Relaxed structures: I41/amd Mo2N(101) on Fddd TiSi2(111)

5 cells of Mo2N(101) on 4 of TiSi2(111), with [11-1] along [10-1]; the film is strained by −1.0% and −4.9% in the plane and +3.9% along its normal. The learned potential PET-MAD placed the film on the substrate, for up to three pairs of terminations. DFT then relaxed up to 6 Å on each side of the interface, with the rest of the substrate held and the rest of the film rigid, and the same atoms of each slab alone.

The interface (80 Mo, 40 N, 64 Si and 32 Ti atoms), relaxed in r2SCAN+rVV10:
216
Lattice="1.1995 4.729 0 -17.8264 4.729 0 0 0 43.2" pbc="T T F"
Si -10.675 3.969 6.955
Si -5.919 3.969 6.955
Si -1.162 3.969 6.955
Si -14.232 8.698 6.955
Si -4.622 2.034 7.533
Si 0.135 2.034 7.533
Si -12.935 6.763 7.533
Si -8.179 6.763 7.533
Ti -13.008 4.309 7.877
Ti -8.252 4.309 7.877
Ti -3.495 4.309 7.877
Ti -16.565 9.038 7.877
Ti -2.32 1.538 8.678
Ti -15.39 6.267 8.678
Ti -10.633 6.267 8.678
Ti -5.877 6.267 8.678
Si -10.588 3.755 9.289
Si -5.832 3.755 9.289
Si -1.075 3.755 9.289
Si -14.145 8.484 9.289
Si 0.089 0.939 10.019
Si -12.981 5.668 10.019
Si -8.225 5.668 10.019
Si -3.468 5.668 10.019
Si -8.295 3.168 10.291
Si -3.538 3.168 10.291
Si -16.608 7.897 10.291
Si -11.852 7.897 10.291
Si -15.452 5.143 11.265
Si -10.696 5.143 11.265
Si -5.939 5.144 11.265
Si -1.183 5.144 11.265
Ti -5.882 2.582 11.575
Ti -1.125 2.582 11.575
Ti -14.195 7.311 11.575
Ti -9.439 7.311 11.575
Ti -13.028 4.511 12.482
Ti -8.272 4.511 12.482
Ti -3.515 4.511 12.482
Ti -16.585 9.24 12.482
Si -3.495 1.989 12.806
Si -16.564 6.718 12.806
Si -11.808 6.718 12.806
Si -7.052 6.718 12.806
Si -10.629 3.903 13.735
Si -5.873 3.903 13.735
Si -1.116 3.903 13.735
Si -14.186 8.632 13.735
Si -1.179 1.402 14.016
Si -14.248 6.131 14.016
Si -9.492 6.131 14.016
Si -4.736 6.131 14.016
Si -8.313 3.315 14.945
Si -3.557 3.315 14.945
Si -16.627 8.044 14.945
Si -11.87 8.044 14.945
Ti -16.606 5.522 15.269
Ti -11.85 5.522 15.269
Ti -7.093 5.522 15.269
Ti -2.337 5.522 15.269
Ti -5.936 2.675 16.238
Ti -1.162 2.679 16.174
Ti -14.241 7.481 16.153
Ti -9.5 7.472 16.2
Si -14.191 4.945 16.488
Si -9.439 4.911 16.46
Si 0.051 4.889 16.485
Si -4.721 4.888 16.59
Si -3.508 2.101 17.448
Si -16.566 6.872 17.415
Si -11.825 6.962 17.433
Si -7.075 6.809 17.504
Si -2.368 4.265 17.653
Si -15.45 9.088 17.666
Si -7.15 4.271 17.78
Si -11.888 4.465 17.771
Si -9.59 6.244 18.467
Si -14.222 6.345 18.542
Si -1.107 1.441 18.587
Si -4.869 6.13 18.776
Ti -14.227 3.873 18.982
Ti -9.518 3.726 19.08
Ti 0.058 3.687 19.078
Ti -4.747 3.606 19.203
Ti -2.298 5.496 19.756
Ti -16.588 5.649 19.802
Ti -7.443 5.603 19.91
Ti -11.909 6.059 19.951
Si -2.228 2.956 20.07
Si -15.284 7.858 20.069
Si -12.273 3.748 20.733
Si -9.574 6.698 20.806
Si -7.576 3.18 21.047
Si -14.439 5.774 21.24
Si -0.886 0.511 21.263
Si -3.692 4.278 21.466
Mo -9.975 4.402 21.824
Mo -5.871 5.403 21.949
Mo -13.293 8.023 21.863
Mo -16.867 7.252 21.994
Mo -3.243 1.723 22.1
Mo -1.388 3.682 22.518
Mo -5.498 2.716 22.727
Mo -16.474 4.597 22.806
Mo -12.488 5.388 22.797
Mo -8.153 6.418 22.779
Mo -10.689 7.484 23.21
Mo -7.848 3.796 23.614
N -9.961 3.431 23.726
N -12.679 7.216 23.733
Mo -0.963 1.042 23.753
N -5.862 4.421 23.843
N -1.772 5.304 23.818
Mo -14.741 6.649 23.79
Mo -3.769 4.794 23.891
N -16.783 6.371 23.878
N -1.279 2.886 24.588
N -12.176 4.425 24.599
N -5.314 1.954 24.688
N -8.163 5.574 24.677
N -15.064 8.492 24.696
Mo -14.246 4.232 24.828
Mo -10.212 5.189 24.795
Mo -6.127 6.192 24.849
Mo -3.273 2.379 24.902
Mo 0.709 3.396 24.892
Mo -12.546 6.23 25.743
Mo -9.665 2.597 25.774
Mo -5.617 3.625 25.849
Mo -1.612 4.498 25.834
Mo -16.573 5.46 25.835
Mo -12.023 3.701 26.542
Mo -1.079 1.795 26.607
Mo -8 4.625 26.567
Mo -3.936 5.576 26.636
Mo -14.869 7.452 26.601
Mo -7.467 2.022 27.485
Mo -3.422 2.968 27.485
Mo 0.623 3.914 27.485
Mo -14.358 4.859 27.485
Mo -10.313 5.805 27.485
N -5.459 2.574 27.727
N -1.414 3.52 27.727
N -16.395 4.465 27.727
N -12.35 5.411 27.727
N -8.305 6.357 27.727
N -0.908 0.947 28.518
N -7.798 3.784 28.518
N -3.753 4.73 28.518
N -14.689 6.622 28.518
N -10.644 7.568 28.518
Mo -9.836 3.384 28.773
Mo -5.791 4.33 28.773
Mo -1.745 5.276 28.773
Mo -16.726 6.221 28.773
Mo -12.681 7.167 28.773
Mo -5.269 1.682 29.682
Mo -1.224 2.628 29.682
Mo -12.16 4.52 29.682
Mo -8.114 5.466 29.682
Mo -15.005 8.303 29.682
Mo -7.622 2.757 30.469
Mo -3.577 3.703 30.469
Mo 0.468 4.649 30.469
Mo -14.513 5.594 30.469
Mo -10.468 6.54 30.469
Mo -3.053 1.058 31.379
Mo -9.943 3.896 31.379
Mo -5.898 4.842 31.379
Mo -16.834 6.733 31.379
Mo -12.789 7.679 31.379
N -1.059 1.649 31.6
N -11.995 3.54 31.6
N -7.949 4.486 31.6
N -3.904 5.432 31.6
N -14.84 7.323 31.6
N -3.374 2.836 32.407
N 0.671 3.782 32.407
N -14.309 4.728 32.407
N -10.264 5.674 32.407
N -6.219 6.62 32.407
Mo -5.424 2.495 32.619
Mo -1.379 3.441 32.619
Mo -16.36 4.386 32.619
Mo -12.314 5.332 32.619
Mo -8.269 6.278 32.619
Mo -0.861 0.793 33.524
Mo -7.752 3.63 33.524
Mo -3.707 4.576 33.524
Mo -14.642 6.468 33.524
Mo -10.597 7.414 33.524
Mo -3.201 1.853 34.366
Mo -10.091 4.691 34.366
Mo -6.046 5.636 34.366
Mo -16.982 7.528 34.366
Mo -12.937 8.474 34.366
Mo -5.548 3.092 35.252
Mo -1.503 4.038 35.252
Mo -16.484 4.984 35.252
Mo -12.438 5.929 35.252
Mo -8.393 6.875 35.252
N -7.552 2.561 35.434
N -3.507 3.507 35.434
N 0.538 4.453 35.434
N -14.443 5.399 35.434
N -10.397 6.344 35.434
Mo -1.034 1.495 36.113
Mo -11.97 3.387 36.113
Mo -7.925 4.333 36.113
Mo -3.879 5.279 36.113
Mo -14.815 7.17 36.113
N -3.062 1.021 36.328
N -9.953 3.858 36.328
N -5.908 4.804 36.328
N -16.844 6.696 36.328
N -12.799 7.642 36.328

The strained slab of I41/amd Mo2N(101) alone (80 Mo and 40 N atoms), relaxed in r2SCAN+rVV10:
120
Lattice="1.1995 4.729 0 -17.8264 4.729 0 0 0 28" pbc="T T F"
Mo -3.121 1.734 6.879
Mo -10.011 4.571 6.879
Mo -5.966 5.517 6.879
Mo -16.901 7.409 6.879
Mo -12.856 8.354 6.879
Mo -5.49 2.55 7.608
Mo -1.445 3.495 7.608
Mo -16.426 4.441 7.608
Mo -12.381 5.387 7.607
Mo -8.336 6.333 7.608
Mo -0.901 0.87 8.283
Mo -7.792 3.708 8.281
Mo -3.747 4.653 8.281
Mo -14.683 6.545 8.283
Mo -10.638 7.491 8.284
N -9.86 3.447 8.55
N -5.816 4.393 8.549
N -1.77 5.338 8.549
N -16.751 6.284 8.549
N -12.706 7.23 8.55
N -5.263 1.713 9.449
N -1.218 2.659 9.449
N -12.154 4.552 9.449
N -8.109 5.496 9.449
N -15 8.334 9.449
Mo -3.275 2.325 9.675
Mo 0.77 3.271 9.675
Mo -14.211 4.217 9.675
Mo -10.166 5.163 9.675
Mo -6.121 6.108 9.675
Mo -5.589 3.468 10.588
Mo -1.544 4.414 10.588
Mo -16.525 5.36 10.588
Mo -12.48 6.306 10.588
Mo -8.435 7.251 10.588
Mo -1.052 1.71 11.352
Mo -11.988 3.602 11.352
Mo -7.942 4.548 11.352
Mo -3.897 5.493 11.352
Mo -14.833 7.385 11.352
Mo -3.38 2.907 12.27
Mo 0.665 3.853 12.27
Mo -14.316 4.799 12.27
Mo -10.271 5.745 12.27
Mo -6.226 6.691 12.27
N -5.417 2.513 12.513
N -1.372 3.459 12.513
N -16.353 4.405 12.513
N -12.308 5.351 12.513
N -8.263 6.297 12.513
N -0.866 0.887 13.304
N -7.757 3.724 13.304
N -3.712 4.67 13.304
N -14.647 6.561 13.304
N -10.602 7.507 13.304
Mo -9.794 3.323 13.558
Mo -5.749 4.269 13.558
Mo -1.704 5.215 13.558
Mo -16.685 6.161 13.558
Mo -12.64 7.107 13.558
Mo -5.227 1.622 14.468
Mo -1.182 2.568 14.468
Mo -12.118 4.459 14.468
Mo -8.073 5.405 14.468
Mo -14.963 8.243 14.468
Mo -7.581 2.696 15.254
Mo -3.536 3.642 15.254
Mo 0.509 4.588 15.254
Mo -14.471 5.534 15.254
Mo -10.426 6.48 15.254
Mo -3.011 0.998 16.165
Mo -9.902 3.835 16.165
Mo -5.857 4.781 16.165
Mo -16.793 6.673 16.165
Mo -12.747 7.619 16.165
N -1.017 1.588 16.386
N -11.953 3.48 16.386
N -7.908 4.425 16.386
N -3.863 5.371 16.386
N -14.798 7.263 16.386
N -3.332 2.776 17.192
N 0.713 3.722 17.192
N -14.268 4.667 17.192
N -10.223 5.613 17.192
N -6.178 6.559 17.192
Mo -5.382 2.434 17.405
Mo -1.337 3.38 17.405
Mo -12.273 5.272 17.405
Mo -8.228 6.218 17.405
Mo -15.118 9.055 17.405
Mo -0.82 0.733 18.31
Mo -7.71 3.57 18.31
Mo -3.665 4.516 18.31
Mo -14.601 6.407 18.31
Mo -10.556 7.353 18.31
Mo -3.159 1.793 19.151
Mo -10.05 4.63 19.151
Mo -6.005 5.576 19.151
Mo -16.941 7.468 19.151
Mo -12.895 8.413 19.151
Mo -5.506 3.032 20.037
Mo -1.461 3.977 20.037
Mo -16.442 4.923 20.037
Mo -12.397 5.869 20.037
Mo -8.352 6.815 20.037
N -7.51 2.501 20.219
N -3.465 3.446 20.219
N 0.58 4.392 20.219
N -14.401 5.338 20.219
N -10.356 6.284 20.219
Mo -0.992 1.435 20.899
Mo -11.928 3.326 20.899
Mo -7.883 4.272 20.899
Mo -3.838 5.218 20.899
Mo -14.774 7.11 20.899
N -3.021 0.96 21.113
N -9.912 3.798 21.113
N -5.866 4.744 21.113
N -16.802 6.635 21.113
N -12.757 7.581 21.113

The interface (80 Mo, 40 N, 64 Si and 32 Ti atoms), relaxed in r2SCAN+rVV10:
216
Lattice="1.1995 4.729 0 -17.8264 4.729 0 0 0 43.2" pbc="T T F"
Si -10.675 3.969 6.849
Si -5.919 3.969 6.849
Si -1.162 3.969 6.849
Si -14.232 8.698 6.849
Si -4.622 2.034 7.427
Si 0.135 2.034 7.427
Si -12.935 6.763 7.427
Si -8.179 6.763 7.427
Ti -13.008 4.309 7.772
Ti -8.252 4.309 7.772
Ti -3.495 4.309 7.772
Ti -16.565 9.038 7.772
Ti -2.32 1.538 8.572
Ti -15.39 6.267 8.572
Ti -10.633 6.267 8.572
Ti -5.877 6.267 8.572
Si -10.588 3.755 9.183
Si -5.832 3.755 9.183
Si -1.075 3.755 9.183
Si -14.145 8.484 9.183
Si 0.089 0.939 9.914
Si -12.981 5.668 9.914
Si -8.225 5.668 9.914
Si -3.468 5.668 9.914
Si -8.295 3.168 10.186
Si -3.538 3.168 10.186
Si -16.608 7.897 10.186
Si -11.852 7.897 10.186
Si -15.452 5.143 11.16
Si -10.696 5.143 11.16
Si -5.939 5.144 11.16
Si -1.183 5.144 11.16
Ti -5.882 2.582 11.47
Ti -1.125 2.582 11.47
Ti -14.195 7.311 11.47
Ti -9.439 7.311 11.47
Ti -13.028 4.511 12.377
Ti -8.272 4.511 12.377
Ti -3.515 4.511 12.377
Ti -16.585 9.24 12.377
Si -3.495 1.989 12.701
Si -16.564 6.718 12.701
Si -11.808 6.718 12.701
Si -7.052 6.718 12.701
Si -10.629 3.903 13.63
Si -5.873 3.903 13.63
Si -1.116 3.903 13.63
Si -14.186 8.632 13.63
Si -1.179 1.402 13.911
Si -14.248 6.131 13.911
Si -9.492 6.131 13.911
Si -4.736 6.131 13.911
Si -8.313 3.315 14.84
Si -3.557 3.315 14.84
Si -16.627 8.044 14.84
Si -11.87 8.044 14.84
Ti -16.606 5.522 15.164
Ti -11.85 5.522 15.164
Ti -7.093 5.522 15.164
Ti -2.337 5.522 15.164
Ti -5.927 2.697 16.064
Ti -1.173 2.732 16.082
Ti -14.23 7.418 16.143
Ti -9.483 7.416 16.129
Si 0.068 4.929 16.342
Si -14.205 4.889 16.413
Si -9.455 4.888 16.41
Si -4.71 4.906 16.356
Si -3.537 2.159 17.307
Si -7.031 6.814 17.324
Si -16.624 6.863 17.317
Si -11.792 6.846 17.402
Si -7.142 4.305 17.538
Si -16.697 4.442 17.584
Si -2.429 4.407 17.554
Si -11.85 4.316 17.684
Si -1.327 1.545 18.423
Si -14.034 6.141 18.543
Si -4.705 6.238 18.506
Ti -0.082 3.76 18.709
Si -9.43 6.082 18.653
Ti -4.721 3.785 18.851
Ti -9.417 3.599 18.973
Ti -13.069 8.419 19.049
Si -15.58 7.689 19.517
Ti -7.056 5.542 19.71
Ti -3.596 1.02 19.828
Si -2.356 3.218 19.929
Si -6.891 2.989 20.047
Ti -11.82 5.484 19.977
Ti -17.241 5.572 20.009
Si -10.519 7.631 20.071
Si -4.562 3.32 21.315
Si -0.43 4.253 21.25
Si -8.861 2.671 21.396
Si -15.253 5.105 21.362
N -0.134 2.391 21.655
N -7.138 5.5 21.726
N -4.196 1.53 21.765
N -11.249 4.728 21.838
Mo -9.257 5.097 21.835
N -13.893 8.01 21.835
Mo -5.038 5.774 21.862
Mo -13.138 3.86 22.007
Mo -15.94 7.659 21.969
Mo -2.13 1.865 22.1
Mo -6.811 3.707 22.723
Mo -2.684 4.51 22.816
Mo -17.591 5.468 22.912
Mo -9.635 7.574 22.896
Mo -13.688 6.374 22.996
Mo -4.423 2.38 23.716
Mo -0.321 3.35 23.734
Mo -7.239 6.21 23.701
Mo -15.33 4.249 23.845
Mo -11.286 5.312 23.765
Mo -8.959 4.175 24.512
Mo -4.92 5.045 24.541
Mo -15.836 6.923 24.642
Mo -2.051 1.247 24.698
Mo -11.793 7.92 24.665
N 0.001 1.624 24.85
N -6.914 4.444 24.773
N -2.855 5.362 24.789
N -10.941 3.554 24.854
N -13.777 7.239 24.894
N -8.635 2.403 25.638
N -4.595 3.301 25.649
N -0.537 4.164 25.675
N -15.516 5.165 25.715
N -11.467 6.145 25.717
Mo -6.579 2.674 25.829
Mo -2.54 3.604 25.858
Mo -13.454 5.492 25.91
Mo -9.41 6.477 25.857
Mo -16.326 9.287 25.87
Mo -4.248 1.569 26.784
Mo -0.208 2.459 26.826
Mo -11.123 4.394 26.816
Mo -7.09 5.372 26.764
Mo -13.989 8.15 26.828
Mo -8.795 3.264 27.579
Mo -4.75 4.21 27.579
Mo -0.705 5.156 27.579
Mo -15.685 6.102 27.579
Mo -11.64 7.048 27.579
Mo -6.474 2.126 28.49
Mo -2.428 3.071 28.49
Mo -13.364 4.963 28.49
Mo -9.319 5.909 28.49
Mo -16.21 8.746 28.49
N -4.436 2.519 28.733
N -0.391 3.465 28.733
N -15.372 4.411 28.733
N -11.327 5.357 28.733
N -7.282 6.303 28.733
N -2.097 1.309 29.523
N -8.988 4.146 29.523
N -4.943 5.092 29.523
N -15.879 6.984 29.523
N -11.834 7.929 29.523
Mo -0.06 1.709 29.778
Mo -10.996 3.601 29.778
Mo -6.95 4.547 29.778
Mo -2.905 5.493 29.778
Mo -13.841 7.384 29.778
Mo -8.672 2.465 30.687
Mo -4.627 3.411 30.687
Mo -0.582 4.357 30.687
Mo -15.562 5.303 30.687
Mo -11.517 6.248 30.687
Mo -2.257 2.215 31.488
Mo -13.192 4.106 31.488
Mo -9.147 5.052 31.488
Mo -5.102 5.998 31.488
Mo -16.038 7.89 31.488
Mo 0.068 1.072 32.368
Mo -10.868 2.963 32.368
Mo -6.822 3.909 32.368
Mo -2.777 4.855 32.368
Mo -13.713 6.746 32.368
N -8.822 3.334 32.624
N -4.777 4.28 32.624
N -0.732 5.226 32.624
N -15.713 6.172 32.624
N -11.668 7.117 32.624
N -6.5 2.146 33.466
N -2.454 3.092 33.466
N -13.39 4.983 33.466
N -9.345 5.929 33.466
N -16.236 8.766 33.466
Mo -4.458 2.51 33.709
Mo -0.413 3.456 33.709
Mo -15.393 4.402 33.709
Mo -11.348 5.348 33.709
Mo -7.303 6.293 33.709
Mo -2.115 1.323 34.599
Mo -9.006 4.16 34.599
Mo -4.961 5.106 34.599
Mo -15.896 6.997 34.599
Mo -11.851 7.943 34.599
Mo -6.682 3.162 35.313
Mo -2.637 4.108 35.313
Mo -17.617 5.054 35.313
Mo -13.572 6 35.313
Mo -9.527 6.945 35.313
Mo -4.317 1.843 36.184
Mo -0.272 2.789 36.184
Mo -11.208 4.681 36.184
Mo -7.163 5.627 36.184
Mo -14.054 8.464 36.184
N -2.35 2.493 36.44
N -13.286 4.385 36.44
N -9.241 5.331 36.44
N -5.195 6.276 36.44
N -16.131 8.168 36.44

The strained slab of I41/amd Mo2N(101) alone (80 Mo and 40 N atoms), relaxed in r2SCAN+rVV10:
120
Lattice="1.1995 4.729 0 -17.8264 4.729 0 0 0 28" pbc="T T F"
N -4.143 1.235 6.721
N -0.098 2.181 6.721
N -11.033 4.072 6.721
N -6.988 5.018 6.721
N -13.879 7.856 6.721
Mo -2.159 1.863 6.935
Mo -13.095 3.755 6.935
Mo -9.05 4.701 6.935
Mo -5.004 5.646 6.935
Mo -15.94 7.538 6.935
Mo -6.693 3.366 7.846
Mo -2.648 4.311 7.846
Mo -17.628 5.258 7.846
Mo -13.583 6.204 7.846
Mo -9.538 7.15 7.846
Mo -4.386 2.402 8.508
Mo -0.341 3.348 8.508
Mo -15.321 4.294 8.508
Mo -11.276 5.24 8.508
Mo -7.231 6.186 8.508
Mo -2.045 1.239 9.416
Mo -8.935 4.077 9.416
Mo -4.89 5.022 9.416
Mo -15.826 6.914 9.416
Mo -11.781 7.86 9.416
N -0.004 1.623 9.652
N -10.94 3.515 9.652
N -6.895 4.461 9.652
N -2.85 5.407 9.652
N -13.786 7.298 9.652
N -8.613 2.311 10.51
N -4.567 3.257 10.51
N -0.522 4.203 10.51
N -15.503 5.149 10.51
N -11.458 6.094 10.51
Mo -6.569 2.676 10.726
Mo -2.524 3.622 10.726
Mo -13.46 5.513 10.727
Mo -9.415 6.459 10.727
Mo -16.305 9.297 10.727
Mo -4.232 1.532 11.653
Mo -0.187 2.478 11.653
Mo -11.122 4.369 11.653
Mo -7.077 5.315 11.653
Mo -13.968 8.152 11.653
Mo -8.769 3.19 12.446
Mo -4.724 4.136 12.446
Mo -0.679 5.082 12.446
Mo -15.66 6.027 12.446
Mo -11.615 6.973 12.446
Mo -6.448 2.051 13.356
Mo -2.403 2.997 13.356
Mo -13.339 4.889 13.356
Mo -9.294 5.834 13.356
Mo -16.184 8.672 13.356
N -4.411 2.445 13.599
N -0.366 3.391 13.599
N -15.347 4.337 13.599
N -11.302 5.282 13.599
N -7.257 6.228 13.599
N -2.072 1.234 14.39
N -8.963 4.072 14.39
N -4.918 5.018 14.39
N -15.853 6.909 14.39
N -11.808 7.855 14.39
Mo -0.034 1.635 14.644
Mo -10.97 3.527 14.644
Mo -6.925 4.472 14.644
Mo -2.88 5.418 14.644
Mo -13.816 7.31 14.644
Mo -8.646 2.391 15.554
Mo -4.601 3.336 15.554
Mo -0.556 4.282 15.554
Mo -15.537 5.228 15.554
Mo -11.492 6.174 15.554
Mo -2.231 2.14 16.355
Mo -13.167 4.032 16.355
Mo -9.122 4.978 16.355
Mo -5.077 5.924 16.355
Mo -16.013 7.815 16.355
Mo 0.094 0.997 17.234
Mo -10.842 2.889 17.234
Mo -6.797 3.835 17.234
Mo -2.752 4.78 17.234
Mo -13.688 6.672 17.234
N -8.796 3.26 17.491
N -4.751 4.206 17.491
N -0.706 5.151 17.491
N -15.687 6.097 17.491
N -11.642 7.043 17.491
N -6.474 2.071 18.332
N -2.429 3.017 18.332
N -13.365 4.909 18.332
N -9.32 5.855 18.332
N -16.21 8.692 18.332
Mo -4.432 2.436 18.575
Mo -0.387 3.382 18.575
Mo -15.368 4.327 18.575
Mo -11.323 5.273 18.575
Mo -7.278 6.219 18.575
Mo -2.09 1.248 19.466
Mo -8.98 4.086 19.466
Mo -4.935 5.031 19.466
Mo -15.871 6.923 19.466
Mo -11.826 7.869 19.466
Mo -6.656 3.088 20.179
Mo -2.611 4.034 20.179
Mo -17.592 4.979 20.179
Mo -13.547 5.925 20.179
Mo -9.502 6.871 20.179
Mo -4.292 1.769 21.05
Mo -0.247 2.715 21.05
Mo -11.183 4.606 21.05
Mo -7.138 5.552 21.05
Mo -14.028 8.39 21.05
N -2.325 2.419 21.307
N -13.26 4.311 21.307
N -9.215 5.256 21.307
N -5.17 6.202 21.307
N -16.106 8.094 21.307
